Relaxed structures from a DFT study of a Si vacancy near the interface of Si4O5N2 on Si(001)

They can include metastable forms and reference structures, such as a clean host or a free molecule. Learned potentials proposed many of the starting structures, and made any amorphous part.

A periodic cell (H12N44O108Si307), relaxed in HSE06:
471
Lattice="11.5491 11.5491 0 -11.5491 11.5491 0 -0.5436 -0.5228 28.8671" pbc="T T T"
O -0.646 7.276 0.165
O -0.643 18.82 0.164
O 0.374 11.342 0.338
O 3.283 11.31 0.346
O -11.166 11.327 0.351
O -8.265 11.295 0.365
Si -1.268 11.41 0.529
Si 10.291 11.399 0.54
Si -2.255 3.82 0.58
O 5.136 6.016 0.613
Si 4.923 11.243 0.635
Si -2.257 15.369 0.58
O 5.123 17.558 0.636
Si 2.187 3.553 0.667
Si -6.994 7.521 0.693
Si 4.569 7.528 0.672
Si -6.627 11.22 0.666
Si 2.185 15.104 0.673
Si -6.382 14.826 0.835
Si 5.166 14.835 0.845
Si -2.087 7.432 1.004
Si 2.269 7.572 1.045
Si -2.082 18.98 1.005
Si 1.829 11.341 1.144
Si 2.258 19.12 1.061
Si -9.716 11.334 1.165
O 5.568 8.068 1.837
Si -1.995 13.326 1.837
Si 9.555 13.324 1.838
O -6.011 8.046 1.88
Si 1.787 5.511 2.048
Si -2.021 9.56 1.977
Si -1.995 21.1 1.995
Si -6.078 12.995 2.139
Si -6.093 16.773 2.052
Si 5.442 16.777 2.082
Si 1.783 17.058 2.063
Si -2.181 5.503 2.235
Si 5.461 13.005 2.152
Si 1.831 13.368 2.25
Si -2.174 17.05 2.236
Si 5.526 9.656 2.288
Si -9.716 13.37 2.251
Si 1.8 9.409 2.395
Si -6.068 9.62 2.365
Si 1.802 20.952 2.425
Si -3.982 13.254 3.267
Si 7.566 13.265 3.274
Si -0.199 1.844 3.431
Si -0.159 5.543 3.441
Si -4.169 5.592 3.434
Si -3.958 9.632 3.417
Si 7.603 9.651 3.39
Si -0.2 13.396 3.429
Si -4.167 17.142 3.421
Si 3.64 5.541 3.523
Si -0.231 9.437 3.524
Si -0.161 17.088 3.458
Si -7.858 13.245 3.646
Si 3.618 17.091 3.563
Si -0.215 20.971 3.563
Si 3.683 9.545 3.737
Si 3.677 13.268 3.662
Si -7.919 9.484 3.838
Si -4.081 7.592 4.729
Si 7.467 7.612 4.691
Si -4.066 15.185 4.732
Si -0.214 7.482 4.823
Si -0.191 11.429 4.787
Si 11.361 11.431 4.802
Si -3.974 11.474 4.83
Si 7.579 11.478 4.824
Si 7.484 15.19 4.75
Si -0.181 3.689 4.875
Si 3.684 7.499 4.879
Si -7.854 15.212 4.928
Si -0.178 15.232 4.885
Si -0.21 19.008 4.869
Si 3.648 11.422 5.049
Si 3.669 15.226 4.969
Si 3.591 18.973 5.026
Si -7.918 11.42 5.073
Si -2.162 7.526 6.149
Si -2.185 19.094 6.125
Si -2.145 3.696 6.174
Si 1.741 3.657 6.246
Si -5.942 7.532 6.218
Si 1.722 7.508 6.189
Si 5.627 7.554 6.182
Si -5.896 11.414 6.233
Si -2.073 11.442 6.196
Si 1.675 11.378 6.235
Si 5.659 11.417 6.225
Si 9.472 11.444 6.199
Si -5.906 15.213 6.222
Si -2.149 15.243 6.161
Si 5.632 15.211 6.235
Si -9.889 11.398 6.274
Si 1.709 15.193 6.306
Si 1.595 18.915 6.413
Si 1.712 9.444 7.535
Si -2.107 9.48 7.512
Si 9.433 9.482 7.511
Si -5.908 17.178 7.543
Si -2.218 17.193 7.473
Si 1.725 1.755 7.624
Si -2.149 5.626 7.551
Si 1.737 5.608 7.58
Si -5.938 9.472 7.566
Si 5.617 9.476 7.553
Si -5.917 13.309 7.598
Si -2.079 13.345 7.57
Si 1.748 13.252 7.593
Si 5.634 13.303 7.601
Si 9.457 13.341 7.579
Si 5.611 17.157 7.579
Si 1.693 20.983 7.567
Si 1.518 16.929 7.922
Si -0.202 5.645 8.93
Si 3.696 5.631 8.914
Si -7.904 9.483 8.883
Si -4.009 9.493 8.912
Si -0.188 9.507 8.896
Si 3.652 9.489 8.868
Si 7.536 9.499 8.911
Si -7.861 13.296 8.922
Si -3.997 13.315 8.935
Si 3.693 13.289 8.924
Si 7.545 13.309 8.949
Si -0.144 13.367 8.928
Si -4.022 17.198 8.945
Si -0.207 21.065 8.909
Si -0.181 1.795 8.965
Si -4.034 5.629 8.964
Si 3.658 17.139 8.965
Si 0.089 15.465 9.968
Si -3.968 15.252 10.246
Si -0.174 -0.137 10.323
Si -3.992 3.682 10.282
Si -0.147 3.713 10.296
Si -7.886 7.584 10.262
Si -4.013 7.589 10.283
Si -0.169 7.609 10.267
Si 3.667 7.595 10.251
Si 7.537 7.597 10.279
Si -7.88 11.377 10.286
Si -4.011 11.4 10.314
Si -0.156 11.424 10.297
Si 3.675 11.373 10.283
Si 7.533 11.395 10.325
Si -7.828 15.226 10.254
Si 3.762 15.198 10.291
Si -0.173 19.233 10.321
Si -1.925 15.333 11.395
Si -2.078 3.661 11.618
Si 1.806 3.671 11.629
Si -2.077 7.631 11.623
Si 1.754 7.572 11.646
Si -5.959 7.666 11.609
Si 5.59 7.67 11.604
Si -5.898 15.244 11.608
Si 1.816 15.235 11.582
Si -2.086 19.194 11.632
Si -9.776 11.387 11.684
Si -5.968 11.397 11.655
Si -2.068 11.429 11.661
Si 1.776 11.391 11.674
Si 5.578 11.392 11.664
Si 9.462 11.414 11.688
Si 5.659 15.226 11.65
Si 1.756 19.122 11.655
Si -2.046 5.636 12.834
Si -5.988 5.7 12.842
Si 5.562 5.7 12.828
Si -2.023 17.183 12.79
Si -2.014 13.417 12.924
Si 1.78 17.144 12.941
Si 1.776 5.601 12.953
Si -5.951 13.325 12.997
Si 1.762 13.332 13.021
Si 5.593 13.306 13.025
Si -2.086 1.781 13.057
Si -9.734 9.478 13.082
Si -5.92 9.535 13.106
Si -2.085 9.527 13.063
Si 1.812 9.476 13.07
Si 5.628 9.53 13.111
Si 9.454 9.525 13.083
Si -9.779 13.317 13.051
Si -4.012 5.791 14.03
Si -3.995 17.326 13.992
Si -0.192 5.455 14.24
Si -0.189 17.004 14.223
Si 3.719 5.684 14.291
Si -3.993 13.331 14.297
Si 3.713 17.235 14.293
Si -0.16 1.724 14.434
Si -0.14 9.437 14.389
Si -0.161 13.29 14.397
Si 7.505 13.283 14.386
Si -7.845 13.379 14.419
Si 3.685 13.384 14.413
Si -0.141 20.982 14.395
Si -7.82 9.475 14.522
Si 3.722 9.473 14.517
Si -3.976 9.648 14.502
Si 7.564 9.641 14.519
Si -4.204 3.876 15.274
Si -4.196 15.432 15.256
Si -0.106 7.378 15.52
Si -0.104 18.921 15.515
Si -3.988 19.091 15.55
Si -3.997 7.564 15.572
Si 3.623 3.822 15.729
Si 3.621 15.374 15.73
Si -0.252 3.631 15.824
Si -11.722 11.33 15.802
Si -0.177 11.345 15.779
Si -7.803 11.47 15.802
Si 3.737 11.471 15.797
Si -0.248 15.182 15.806
Si -7.792 7.482 15.857
Si 3.76 7.48 15.854
Si -3.901 11.584 16.01
Si 7.629 11.55 16.062
Si -2.472 3.874 16.741
Si -2.466 15.422 16.727
Si -2.047 7.09 16.762
Si -5.909 16.005 16.767
Si 5.635 16.008 16.779
Si -2.045 18.632 16.757
Si -5.746 6.81 16.93
Si 5.812 6.804 16.916
Si 1.712 6.886 16.911
Si 1.709 18.435 16.91
Si -9.79 11.755 17.01
Si 1.751 11.761 17.001
H -9.812 13.255 17.004
H 1.734 13.26 17.001
Si 1.715 15.933 17.047
Si 1.717 4.382 17.052
Si -5.958 11.545 17.287
Si 5.576 11.532 17.303
N -2.246 5.44 17.409
N -2.239 16.983 17.405
Si -1.861 11.53 17.453
Si 9.689 11.524 17.471
O -3.24 14.314 17.743
O -3.245 2.77 17.761
O 1.405 7.841 18.218
O -6.167 10.149 18.187
O 5.356 10.135 18.195
O 1.401 19.392 18.216
O -5.488 15.517 18.313
O 6.047 15.512 18.324
N -1.779 7.649 18.398
O -2.076 10.245 18.422
O 9.485 10.242 18.443
N -5.895 12.92 18.41
N 5.646 12.913 18.419
N -1.783 19.194 18.393
O -1.3 1.123 18.534
O 1.994 3.724 18.539
O -5.242 6.99 18.486
O 6.326 6.991 18.469
O -1.3 12.672 18.524
O 1.988 15.275 18.535
Si -4.635 14.161 18.581
Si 6.904 14.159 18.591
Si -1.845 6.027 18.943
Si -1.841 17.573 18.939
Si -9.693 11.515 19.347
Si 1.849 11.515 19.341
Si -2.158 8.958 19.398
Si -2.153 20.498 19.405
O -0.418 5.468 19.463
O -8.115 8.693 19.535
Si -7.105 9.967 19.527
Si 4.431 9.961 19.542
O -0.411 17.022 19.46
O 3.425 8.685 19.561
N -7.977 11.469 19.593
N 3.562 11.465 19.599
Si 1.82 8.385 19.674
Si 1.83 19.936 19.669
Si -7.001 12.893 19.778
Si 4.54 12.888 19.784
N 1.054 1.503 19.939
Si -4.4 7.084 19.871
N 1.051 13.053 19.931
Si -4.396 18.63 19.863
Si -0.669 1.324 20.035
Si 1.929 3.056 20.02
N -3.74 8.686 20.003
N 7.812 8.683 20.008
N -10.341 10.003 20.038
N 1.197 10.004 20.031
Si -0.672 12.879 20.026
Si 1.926 14.606 20.016
N -3.058 5.947 20.122
O -4.128 13.866 20.08
O 7.407 13.868 20.092
N -3.053 17.494 20.119
N -8.062 14.084 20.568
N 3.482 14.085 20.567
O 1.36 7.121 20.671
O -1.165 9.045 20.73
O 1.373 18.67 20.667
O -1.155 20.582 20.734
Si 0.447 5.723 20.815
O -6.128 9.727 20.789
O 5.419 9.724 20.795
O -3.98 11.255 20.825
O 7.561 11.256 20.826
Si 0.454 17.276 20.812
O -1.393 2.486 20.91
H -5.403 6.863 20.916
H 6.144 6.855 20.9
O 10.633 11.541 20.904
O -0.922 11.55 20.898
O -1.39 14.044 20.9
O 1.328 4.314 20.958
O 1.33 15.865 20.956
Si -4.529 9.752 21.066
Si 7.019 9.751 21.068
Si -0.086 10.201 21.162
Si -4.492 12.748 21.218
Si 7.045 12.746 21.226
Si -0.079 21.741 21.167
N -6.171 12.729 21.321
N 5.366 12.724 21.331
Si -2.533 5.661 21.728
Si -2.527 17.214 21.725
N -0.798 5.893 22.03
N -0.792 17.448 22.028
H -8.63 12.063 22.073
H 2.902 12.073 22.075
Si -7.658 13.159 22.064
Si 3.878 13.165 22.066
O -2.902 4.164 22.208
O -2.896 15.718 22.208
Si -2.296 2.674 22.268
Si -2.288 14.229 22.261
O -3.559 13.229 22.442
O 7.981 13.225 22.45
O -3.469 6.691 22.559
O -4.249 9.261 22.596
O 7.301 9.263 22.598
O -3.465 18.244 22.553
O -10.996 10.356 22.662
O 0.55 10.364 22.656
Si -4.338 7.813 23.319
Si 7.214 7.814 23.316
O -5.925 7.432 23.38
O 5.628 7.427 23.372
O -1.401 2.436 23.582
O -7.578 13.571 23.641
O 3.953 13.586 23.641
O -1.391 13.989 23.575
H 1.245 4.74 23.732
Si -0.601 6.17 23.724
H 1.251 16.293 23.73
Si -0.597 17.722 23.723
O -0.765 7.748 24.091
O -0.758 19.301 24.092
Si -10.545 10.882 24.157
Si 1.002 10.884 24.152
N 0.84 5.458 24.316
O 3.222 8.076 24.347
H -4.48 15.925 24.348
N 0.844 17.008 24.316
H -4.485 4.376 24.35
O -1.921 5.542 24.448
O -8.327 8.081 24.357
O -9.047 11.493 24.362
O 2.501 11.495 24.362
O -1.918 17.096 24.446
O 0.034 0.536 24.611
O 0.033 12.085 24.611
Si -6.847 7.505 24.707
Si 4.704 7.505 24.698
N -3.737 7.749 24.923
Si -7.968 12.583 24.915
Si 3.579 12.588 24.912
Si -1.074 13.202 24.947
N -3.735 19.299 24.921
Si -1.072 1.652 24.953
N 0.874 9.48 25.12
N 0.878 21.031 25.132
N -4.446 4.949 25.18
N -4.442 16.499 25.177
Si -3.177 6.09 25.315
Si -3.175 17.642 25.314
O -6.945 6.02 25.386
O 4.608 6.022 25.383
Si -0.648 8.754 25.362
O 4.901 11.808 25.427
Si -0.643 20.303 25.367
Si 2.187 8.49 25.545
O -1.772 9.902 25.476
O 9.78 9.901 25.479
O -6.661 11.792 25.454
Si -9.36 8.489 25.559
O -2.347 12.455 25.613
O 9.212 12.454 25.634
N 5.365 8.615 25.835
N -6.186 8.606 25.851
O -0.544 2.761 25.991
Si 1.333 5.54 25.968
Si 7.045 8.829 26.045
O -0.548 14.304 25.993
Si 1.334 17.086 25.969
Si -4.505 8.824 26.051
N -4.294 10.546 26.055
N 7.261 10.551 26.052
O -8.515 13.511 26.121
O 3.037 13.505 26.129
Si -5.817 5.138 26.182
O 1.796 7.066 26.216
Si -5.813 16.689 26.179
O 1.798 18.611 26.223
Si -2.663 11.01 26.272
Si 8.892 11.006 26.282
O 2.466 4.467 26.396
O 2.464 16.01 26.396
O -0.657 7.906 26.733
O -8.602 9.352 26.682
O 2.945 9.364 26.659
Si -5.644 11.448 26.688
Si 5.909 11.46 26.668
O -0.654 19.453 26.736
N -6.457 15.221 26.808
N 5.089 15.222 26.814
N -2.683 6.162 26.937
N -2.682 17.714 26.936
N -0.011 5.242 27.01
Si -8.153 14.838 27.015
Si 3.394 14.835 27.021
N -0.012 16.787 27.008
Si -7.11 9.078 27.207
Si 4.436 9.091 27.186
O -5.099 12.832 27.327
O 6.448 12.84 27.323
Si -0.412 3.603 27.357
O -5.255 6.017 27.437
Si -1.096 6.504 27.428
Si -0.413 15.149 27.356
O -5.252 17.57 27.432
Si -1.094 18.051 27.428
O -4.103 8.369 27.561
O 7.443 8.373 27.558
Si -3.922 6.786 27.949
N -6.468 10.512 27.923
N 5.074 10.53 27.893
O -2.341 11.017 27.864
O 9.215 10.998 27.875
Si -5.492 14.292 27.947
Si -3.921 18.34 27.947
Si 6.055 14.295 27.952
O 0.694 2.833 28.231
O 4.35 7.881 28.235
O 0.694 14.385 28.235
O -1.689 3.581 28.314
O -7.188 7.874 28.264
O -1.691 15.126 28.31
O -4.137 3.413 28.517
O -4.139 14.962 28.517
H 1.21 7.272 28.552
H 1.201 18.829 28.569
N -8.377 14.533 28.73
N 3.171 14.536 28.736

A periodic cell (H12N44O108Si307, charge -1, net moment 1 μB), relaxed in HSE06:
471
Lattice="11.5491 11.5491 0 -11.5491 11.5491 0 -0.5436 -0.5228 28.8671" pbc="T T T"
O -0.646 7.275 0.165
O -0.643 18.822 0.166
O 0.373 11.34 0.34
O 3.283 11.308 0.349
O -11.166 11.327 0.354
O -8.266 11.295 0.367
Si -1.268 11.411 0.535
Si 10.291 11.396 0.548
Si -2.255 3.817 0.581
O 5.138 6.014 0.616
Si 4.923 11.243 0.641
Si -2.256 15.37 0.588
O 5.117 17.557 0.64
Si 2.188 3.554 0.675
Si -6.998 7.52 0.698
Si 4.572 7.526 0.675
Si -6.629 11.219 0.674
Si 2.181 15.105 0.676
Si -6.381 14.826 0.841
Si 5.162 14.835 0.851
Si -2.086 7.432 1.008
Si -2.08 18.98 1.012
Si 2.272 7.57 1.051
Si 1.828 11.341 1.149
Si 2.256 19.12 1.069
Si -9.717 11.332 1.171
O 5.58 8.07 1.83
Si -1.995 13.327 1.844
Si 9.555 13.324 1.843
O -6.008 8.046 1.877
Si -2.024 9.56 1.982
Si -1.993 21.099 2.004
Si 1.79 5.51 2.055
Si -6.077 12.995 2.144
Si -6.09 16.773 2.058
Si 5.436 16.778 2.089
Si 1.779 17.057 2.071
Si -2.181 5.5 2.236
Si 5.458 13.005 2.157
Si -2.173 17.05 2.244
Si 5.53 9.654 2.292
Si -9.715 13.369 2.257
Si 1.829 13.368 2.254
Si 1.799 9.409 2.399
Si -6.073 9.617 2.374
Si 1.8 20.952 2.433
Si -3.98 13.258 3.277
Si 7.565 13.264 3.28
Si -0.199 1.842 3.437
Si -0.16 5.542 3.445
Si -4.171 5.59 3.436
Si -3.962 9.63 3.422
Si 7.605 9.648 3.402
Si -0.201 13.4 3.438
Si -4.164 17.142 3.432
Si 3.643 5.538 3.529
Si -0.231 9.436 3.529
Si -0.161 17.088 3.472
Si 3.613 17.091 3.573
Si -0.215 20.968 3.574
Si 3.686 9.541 3.737
Si -7.858 13.241 3.653
Si 3.675 13.27 3.668
Si -7.923 9.476 3.85
Si -4.088 7.589 4.733
Si 7.477 7.61 4.707
Si -4.053 15.188 4.748
Si -0.216 7.481 4.827
Si -0.191 11.429 4.79
Si 11.361 11.431 4.81
Si -3.975 11.473 4.834
Si 7.583 11.477 4.832
Si 7.48 15.19 4.756
Si -0.181 3.689 4.88
Si 3.686 7.496 4.884
Si -7.85 15.209 4.933
Si -0.176 15.231 4.9
Si -0.211 19.008 4.887
Si 3.651 11.418 5.049
Si 3.657 15.225 4.981
Si 3.571 18.967 5.047
Si -7.921 11.416 5.08
Si -2.148 3.696 6.178
Si 1.742 3.654 6.249
Si -5.951 7.528 6.223
Si -2.166 7.525 6.151
Si 1.723 7.505 6.191
Si 5.629 7.553 6.187
Si -5.898 11.412 6.237
Si -2.074 11.445 6.199
Si 1.68 11.374 6.235
Si 5.66 11.416 6.228
Si 9.474 11.44 6.21
Si -5.902 15.214 6.227
Si 5.626 15.213 6.24
Si -2.141 15.266 6.188
Si -2.18 19.091 6.152
Si -9.89 11.389 6.284
Si 1.705 15.207 6.33
Si 1.578 18.901 6.45
Si 1.713 9.441 7.536
Si -2.109 9.48 7.513
Si 9.457 9.485 7.532
Si -5.896 17.178 7.549
Si -2.14 17.209 7.532
Si 1.724 1.753 7.626
Si -2.155 5.626 7.555
Si 1.739 5.606 7.584
Si -5.945 9.47 7.57
Si 5.622 9.476 7.558
Si 1.746 13.246 7.591
Si -5.914 13.308 7.601
Si -2.071 13.347 7.573
Si 5.634 13.303 7.604
Si 9.459 13.342 7.583
Si 5.588 17.156 7.589
Si 1.666 20.982 7.589
Si 1.444 16.914 7.992
Si -0.204 5.641 8.93
Si 3.702 5.63 8.914
Si -7.914 9.475 8.884
Si -4.012 9.492 8.912
Si -0.187 9.496 8.895
Si 3.655 9.488 8.869
Si 7.544 9.493 8.912
Si -7.861 13.293 8.924
Si -3.992 13.317 8.936
Si -0.139 13.343 8.937
Si 3.691 13.288 8.924
Si -4.003 17.208 8.94
Si -0.18 1.792 8.97
Si -4.046 5.628 8.965
Si 7.545 13.307 8.951
Si 3.627 17.142 8.975
Si -0.209 21.026 8.975
Si 0.112 15.457 9.925
Si -0.18 18.988 10.099
Si -3.959 15.259 10.241
Si -0.175 -0.142 10.319
Si -3.991 3.681 10.283
Si -0.145 3.711 10.295
Si -7.916 7.584 10.277
Si -4.021 7.589 10.284
Si -0.169 7.602 10.267
Si 3.675 7.594 10.252
Si 7.563 7.596 10.29
Si -7.885 11.372 10.285
Si -4.011 11.401 10.312
Si -0.155 11.405 10.296
Si 3.677 11.372 10.283
Si 7.538 11.391 10.325
Si -7.824 15.225 10.253
Si 3.76 15.198 10.292
Si -1.904 15.348 11.372
Si -2.076 3.661 11.618
Si 1.809 3.67 11.628
Si -2.081 7.631 11.621
Si 1.758 7.571 11.644
Si -5.973 7.667 11.604
Si 5.603 7.67 11.599
Si -5.889 15.246 11.604
Si 1.811 15.236 11.576
Si 5.658 15.226 11.649
Si 1.67 19.132 11.594
Si -2.002 19.201 11.562
Si -9.781 11.384 11.686
Si -5.97 11.396 11.652
Si -2.067 11.428 11.658
Si 1.777 11.389 11.673
Si 5.581 11.39 11.662
Si 9.468 11.415 11.689
Si -2.047 5.637 12.833
Si -5.991 5.702 12.839
Si 5.568 5.702 12.825
Si -2.011 17.208 12.758
Si -2.006 13.428 12.906
Si 1.773 17.168 12.91
Si 1.779 5.6 12.951
Si -9.776 13.315 13.048
Si -5.947 13.326 12.992
Si 1.763 13.334 13.015
Si 5.594 13.305 13.023
Si -2.086 1.78 13.056
Si -9.742 9.456 13.059
Si -5.923 9.534 13.102
Si -2.086 9.528 13.061
Si 1.815 9.475 13.069
Si 5.634 9.528 13.108
Si 9.464 9.503 13.053
Si -4.014 5.791 14.027
Si -3.979 17.329 13.974
Si -0.191 5.456 14.237
Si -0.187 17.006 14.204
Si 3.724 5.684 14.287
Si -3.984 13.335 14.285
Si 3.701 17.24 14.277
Si -0.159 1.725 14.431
Si -0.14 9.437 14.385
Si -0.161 13.291 14.389
Si 7.506 13.283 14.385
Si -7.841 13.379 14.415
Si 3.684 13.385 14.408
Si -0.141 20.985 14.383
Si -7.831 9.473 14.508
Si 3.726 9.472 14.513
Si -3.978 9.647 14.498
Si 7.58 9.637 14.5
Si -4.188 15.437 15.243
Si -4.205 3.876 15.271
Si -0.104 7.379 15.519
Si -0.103 18.92 15.503
Si -3.981 19.09 15.538
Si -3.998 7.564 15.57
Si 3.628 3.822 15.726
Si 3.618 15.38 15.719
Si -0.25 3.631 15.821
Si -7.793 7.483 15.847
Si -11.723 11.328 15.796
Si -0.178 11.347 15.773
Si -7.803 11.466 15.793
Si 3.739 11.471 15.793
Si -0.247 15.187 15.793
Si 3.765 7.481 15.851
Si -3.899 11.588 16.002
Si 7.632 11.543 16.055
Si -2.472 3.875 16.738
Si -2.461 15.422 16.718
Si -2.04 18.631 16.748
Si -2.047 7.091 16.758
Si -5.902 16.006 16.757
Si 5.632 16.009 16.773
Si -5.749 6.81 16.924
Si 5.82 6.805 16.906
Si 1.716 6.886 16.907
Si 1.709 18.436 16.899
Si 1.721 4.383 17.047
Si -9.789 11.757 17.002
Si 1.751 11.76 16.996
H -9.809 13.257 17.005
H 1.735 13.26 17.003
Si 1.714 15.934 17.038
Si -5.958 11.547 17.279
Si 5.58 11.529 17.297
N -2.247 5.441 17.407
Si -1.861 11.531 17.447
N -2.238 16.982 17.402
Si 9.691 11.525 17.466
O -3.237 14.314 17.737
O -3.243 2.774 17.763
O 1.407 7.839 18.218
O 5.357 10.134 18.195
O -6.164 10.153 18.186
O 1.402 19.39 18.211
O -5.482 15.518 18.306
O 6.042 15.51 18.32
N -1.779 7.65 18.397
O -2.076 10.248 18.421
O 9.489 10.245 18.442
N -5.894 12.922 18.407
N 5.648 12.91 18.418
N -1.782 19.194 18.389
O -1.302 1.123 18.537
O 1.995 3.728 18.539
O -5.244 6.991 18.483
O 6.331 6.993 18.462
O -1.3 12.672 18.523
O 1.987 15.277 18.531
Si -4.632 14.162 18.573
Si 6.903 14.16 18.587
Si -1.846 6.029 18.94
Si -1.841 17.573 18.933
Si -9.692 11.516 19.337
Si 1.849 11.515 19.335
Si -2.158 8.96 19.395
Si -2.15 20.498 19.4
O -0.42 5.468 19.464
O -8.113 8.695 19.532
Si -7.104 9.97 19.522
Si 4.432 9.961 19.54
O -0.412 17.023 19.46
O 3.426 8.686 19.563
N -7.976 11.471 19.591
N 3.561 11.464 19.599
Si 1.82 8.385 19.673
Si 1.831 19.936 19.661
Si -7 12.895 19.773
Si 4.54 12.887 19.78
N 1.055 1.504 19.936
Si -4.401 7.086 19.866
N 1.052 13.055 19.929
Si -4.393 18.632 19.856
Si -0.669 1.324 20.034
Si 1.929 3.057 20.017
N -3.74 8.687 20.001
N 7.815 8.685 20.005
N -10.34 10.003 20.031
N 1.197 10.004 20.03
Si -0.671 12.88 20.021
Si 1.927 14.608 20.009
N -3.058 5.949 20.12
O -4.126 13.867 20.074
O 7.404 13.871 20.09
N -3.051 17.496 20.116
N -8.063 14.084 20.567
N 3.482 14.085 20.563
O 1.359 7.122 20.672
O -1.167 9.047 20.73
O 1.375 18.672 20.665
O -1.153 20.581 20.73
Si 0.446 5.723 20.814
O -6.128 9.729 20.787
O 5.421 9.724 20.794
O -3.979 11.255 20.825
O 7.562 11.257 20.826
Si 0.455 17.278 20.81
O -1.392 2.484 20.914
H -5.402 6.866 20.914
H 6.146 6.857 20.894
O 10.637 11.542 20.906
O -0.921 11.553 20.898
O -1.388 14.045 20.899
O 1.327 4.315 20.959
O 1.331 15.867 20.954
Si -4.53 9.753 21.063
Si 7.021 9.752 21.064
Si -0.086 10.203 21.16
Si -4.492 12.75 21.212
Si 7.044 12.747 21.223
Si -0.075 21.74 21.162
N -6.17 12.731 21.318
N 5.365 12.723 21.328
Si -2.535 5.662 21.726
Si -2.526 17.216 21.722
N -0.799 5.893 22.03
N -0.79 17.45 22.028
H -8.628 12.061 22.072
H 2.9 12.074 22.073
Si -7.657 13.158 22.061
Si 3.877 13.165 22.062
O -2.904 4.165 22.206
O -2.892 15.719 22.207
Si -2.298 2.675 22.268
Si -2.286 14.229 22.259
O -3.559 13.232 22.438
O 7.979 13.226 22.448
O -3.47 6.691 22.56
O -4.252 9.26 22.594
O 7.301 9.263 22.596
O -3.464 18.244 22.553
O -10.989 10.349 22.658
O 0.548 10.368 22.657
Si -4.34 7.813 23.319
Si 7.214 7.814 23.316
O -5.926 7.432 23.382
O 5.628 7.428 23.374
O -1.409 2.442 23.589
O -7.576 13.569 23.64
O 3.953 13.585 23.638
O -1.392 13.984 23.574
H 1.24 4.736 23.733
Si -0.604 6.169 23.724
H 1.252 16.296 23.73
Si -0.597 17.723 23.722
O -0.766 7.748 24.092
O -0.759 19.302 24.094
Si -10.545 10.88 24.152
Si 1.001 10.885 24.153
N 0.838 5.457 24.316
O 3.223 8.074 24.348
H -4.48 15.928 24.349
N 0.843 17.009 24.317
H -4.486 4.377 24.352
O -1.923 5.542 24.449
O -8.327 8.08 24.358
O -9.049 11.495 24.362
O 2.501 11.495 24.362
O -1.918 17.097 24.447
O 0.028 0.533 24.597
O 0.034 12.086 24.618
Si -6.848 7.505 24.71
Si 4.705 7.505 24.701
N -3.739 7.75 24.924
Si -7.967 12.583 24.916
Si 3.579 12.589 24.911
Si -1.077 13.202 24.949
N -3.735 19.301 24.921
Si -1.071 1.652 24.953
N 0.873 9.479 25.12
N 0.878 21.032 25.131
N -4.447 4.949 25.182
N -4.441 16.5 25.179
Si -3.179 6.091 25.317
Si -3.174 17.644 25.316
O -6.946 6.019 25.388
O 4.61 6.022 25.385
Si -0.648 8.753 25.364
O 4.9 11.809 25.429
Si -0.643 20.303 25.369
Si 2.187 8.489 25.546
O -1.773 9.901 25.478
O 9.78 9.901 25.483
O -6.662 11.79 25.456
Si -9.361 8.49 25.56
O -2.349 12.452 25.613
O 9.215 12.454 25.64
N 5.365 8.616 25.837
N -6.187 8.606 25.854
O -0.529 2.753 25.992
Si 1.332 5.538 25.969
Si 7.045 8.83 26.047
O -0.558 14.308 25.995
Si 1.333 17.086 25.971
Si -4.506 8.824 26.053
N -4.295 10.546 26.058
N 7.261 10.552 26.054
O -8.512 13.513 26.12
O 3.036 13.506 26.127
Si -5.819 5.137 26.186
O 1.794 7.065 26.215
Si -5.812 16.689 26.183
O 1.797 18.612 26.223
Si -2.665 11.009 26.276
Si 8.893 11.006 26.289
O 2.466 4.466 26.398
O 2.463 16.01 26.396
O -0.657 7.904 26.733
O -8.603 9.354 26.681
O 2.944 9.364 26.659
Si -5.647 11.446 26.693
Si 5.907 11.46 26.672
O -0.652 19.454 26.737
N -6.456 15.222 26.812
N 5.087 15.222 26.817
N -2.684 6.162 26.938
N -2.681 17.717 26.937
N -0.014 5.239 27.009
Si -8.152 14.838 27.02
Si 3.392 14.835 27.025
N -0.013 16.788 27.008
Si -7.112 9.077 27.211
Si 4.435 9.09 27.189
O -5.103 12.832 27.329
O 6.445 12.84 27.327
Si -0.412 3.599 27.358
O -5.255 6.017 27.439
Si -1.096 6.503 27.43
Si -0.415 15.15 27.36
O -5.249 17.571 27.434
Si -1.093 18.052 27.431
O -4.103 8.367 27.563
O 7.443 8.373 27.559
N -6.47 10.51 27.927
N 5.072 10.529 27.896
O -2.34 11.017 27.867
O 9.214 10.996 27.881
Si -3.923 6.785 27.954
Si -5.492 14.291 27.953
Si 6.051 14.295 27.96
Si -3.919 18.341 27.953
O 0.692 2.836 28.24
O 4.344 7.876 28.232
O 0.696 14.384 28.232
O -1.698 3.571 28.301
O -7.195 7.87 28.262
O -1.689 15.132 28.319
O -4.142 3.414 28.523
O -4.135 14.959 28.516
H 1.215 7.264 28.556
H 1.201 18.829 28.576
N -8.377 14.533 28.732
N 3.168 14.535 28.738
